Relaxed structures: BaMgBiF

Biaxial strain was applied to BaMgBiF in the (001) plane. Positive strain is tensile. Indices refer to the conventional cell of the ordered crystal (P4/nmm). The atoms and the rest of the lattice relaxed, so that the only stress is the imposed one.

BaMgBiF (P4/nmm), relaxed in r2SCAN+D3(BJ):
{"group": "P4/nmm", "origin": 2, "cell": {"a": 4.644, "c": 9.797}, "sites": [["Ba", "2c", 0.25, 0.25, 0.6355], ["Bi", "2c", 0.25, 0.25, 0.1833], ["F", "2b", 0.25, 0.75, 0.5], ["Mg", "2a", 0.25, 0.75, 0]]}

BaMgBiF (P4/nmm), -2% biaxial strain in the (001) plane, relaxed in r2SCAN:
{"group": "P4/nmm", "origin": 2, "cell": {"a": 4.573, "c": 10.132}, "sites": [["Ba", "2c", 0.25, 0.25, 0.6374], ["Bi", "2c", 0.25, 0.25, 0.1806], ["F", "2b", 0.25, 0.75, 0.5], ["Mg", "2a", 0.25, 0.75, 0]]}

BaMgBiF (P4/nmm), -2% biaxial strain in the (001) plane, relaxed in PBEsol:
{"group": "P4/nmm", "origin": 2, "cell": {"a": 4.534, "c": 9.997}, "sites": [["Ba", "2c", 0.25, 0.25, 0.6373], ["Bi", "2c", 0.25, 0.25, 0.185], ["F", "2b", 0.25, 0.75, 0.5], ["Mg", "2a", 0.25, 0.75, 0]]}

BaMgBiF (P4/nmm), -2% biaxial strain in the (001) plane, relaxed in r2SCAN+D3(BJ):
{"group": "P4/nmm", "origin": 2, "cell": {"a": 4.551, "c": 10.039}, "sites": [["Ba", "2c", 0.25, 0.25, 0.638], ["Bi", "2c", 0.25, 0.25, 0.1817], ["F", "2b", 0.25, 0.75, 0.5], ["Mg", "2a", 0.25, 0.75, 0]]}

BaMgBiF (P4/nmm), -1% biaxial strain in the (001) plane, relaxed in r2SCAN:
{"group": "P4/nmm", "origin": 2, "cell": {"a": 4.62, "c": 10.015}, "sites": [["Ba", "2c", 0.25, 0.25, 0.6361], ["Bi", "2c", 0.25, 0.25, 0.1813], ["F", "2b", 0.25, 0.75, 0.5], ["Mg", "2a", 0.25, 0.75, 0]]}

BaMgBiF (P4/nmm), -1% biaxial strain in the (001) plane, relaxed in PBEsol:
{"group": "P4/nmm", "origin": 2, "cell": {"a": 4.58, "c": 9.874}, "sites": [["Ba", "2c", 0.25, 0.25, 0.636], ["Bi", "2c", 0.25, 0.25, 0.1858], ["F", "2b", 0.25, 0.75, 0.5], ["Mg", "2a", 0.25, 0.75, 0]]}

BaMgBiF (P4/nmm), -1% biaxial strain in the (001) plane, relaxed in r2SCAN+D3(BJ):
{"group": "P4/nmm", "origin": 2, "cell": {"a": 4.598, "c": 9.919}, "sites": [["Ba", "2c", 0.25, 0.25, 0.6368], ["Bi", "2c", 0.25, 0.25, 0.1825], ["F", "2b", 0.25, 0.75, 0.5], ["Mg", "2a", 0.25, 0.75, 0]]}

BaMgBiF (P4/nmm), +1% biaxial strain in the (001) plane, relaxed in r2SCAN:
{"group": "P4/nmm", "origin": 2, "cell": {"a": 4.713, "c": 9.778}, "sites": [["Ba", "2c", 0.25, 0.25, 0.6332], ["Bi", "2c", 0.25, 0.25, 0.1827], ["F", "2b", 0.25, 0.75, 0.5], ["Mg", "2a", 0.25, 0.75, 0]]}

BaMgBiF (P4/nmm), +1% biaxial strain in the (001) plane, relaxed in PBEsol:
{"group": "P4/nmm", "origin": 2, "cell": {"a": 4.673, "c": 9.625}, "sites": [["Ba", "2c", 0.25, 0.25, 0.6332], ["Bi", "2c", 0.25, 0.25, 0.1874], ["F", "2b", 0.25, 0.75, 0.5], ["Mg", "2a", 0.25, 0.75, 0]]}

BaMgBiF (P4/nmm), +1% biaxial strain in the (001) plane, relaxed in r2SCAN+D3(BJ):
{"group": "P4/nmm", "origin": 2, "cell": {"a": 4.691, "c": 9.675}, "sites": [["Ba", "2c", 0.25, 0.25, 0.634], ["Bi", "2c", 0.25, 0.25, 0.184], ["F", "2b", 0.25, 0.75, 0.5], ["Mg", "2a", 0.25, 0.75, 0]]}

BaMgBiF (P4/nmm), +2% biaxial strain in the (001) plane, relaxed in r2SCAN:
{"group": "P4/nmm", "origin": 2, "cell": {"a": 4.76, "c": 9.657}, "sites": [["Ba", "2c", 0.25, 0.25, 0.6316], ["Bi", "2c", 0.25, 0.25, 0.1833], ["F", "2b", 0.25, 0.75, 0.5], ["Mg", "2a", 0.25, 0.75, 0]]}

BaMgBiF (P4/nmm), +2% biaxial strain in the (001) plane, relaxed in PBEsol:
{"group": "P4/nmm", "origin": 2, "cell": {"a": 4.719, "c": 9.5}, "sites": [["Ba", "2c", 0.25, 0.25, 0.6316], ["Bi", "2c", 0.25, 0.25, 0.1881], ["F", "2b", 0.25, 0.75, 0.5], ["Mg", "2a", 0.25, 0.75, 0]]}

BaMgBiF (P4/nmm), +2% biaxial strain in the (001) plane, relaxed in r2SCAN+D3(BJ):
{"group": "P4/nmm", "origin": 2, "cell": {"a": 4.737, "c": 9.552}, "sites": [["Ba", "2c", 0.25, 0.25, 0.6323], ["Bi", "2c", 0.25, 0.25, 0.1846], ["F", "2b", 0.25, 0.75, 0.5], ["Mg", "2a", 0.25, 0.75, 0]]}

BaMgBiF (P4/nmm), +2% biaxial strain in the (001) plane, other dimensions held, relaxed in r2SCAN:
{"group": "P4/nmm", "origin": 2, "cell": {"a": 4.76, "c": 9.898}, "sites": [["Ba", "2c", 0.25, 0.25, 0.6317], ["Bi", "2c", 0.25, 0.25, 0.1809], ["F", "2b", 0.25, 0.75, 0.5], ["Mg", "2a", 0.25, 0.75, 0]]}

BaMgBiF (P4/nmm), +2% biaxial strain in the (001) plane, other dimensions held, relaxed in PBEsol:
{"group": "P4/nmm", "origin": 2, "cell": {"a": 4.719, "c": 9.75}, "sites": [["Ba", "2c", 0.25, 0.25, 0.6315], ["Bi", "2c", 0.25, 0.25, 0.1855], ["F", "2b", 0.25, 0.75, 0.5], ["Mg", "2a", 0.25, 0.75, 0]]}

BaMgBiF (P4/nmm), +2% biaxial strain in the (001) plane, other dimensions held, relaxed in r2SCAN+D3(BJ):
{"group": "P4/nmm", "origin": 2, "cell": {"a": 4.737, "c": 9.797}, "sites": [["Ba", "2c", 0.25, 0.25, 0.6324], ["Bi", "2c", 0.25, 0.25, 0.1821], ["F", "2b", 0.25, 0.75, 0.5], ["Mg", "2a", 0.25, 0.75, 0]]}
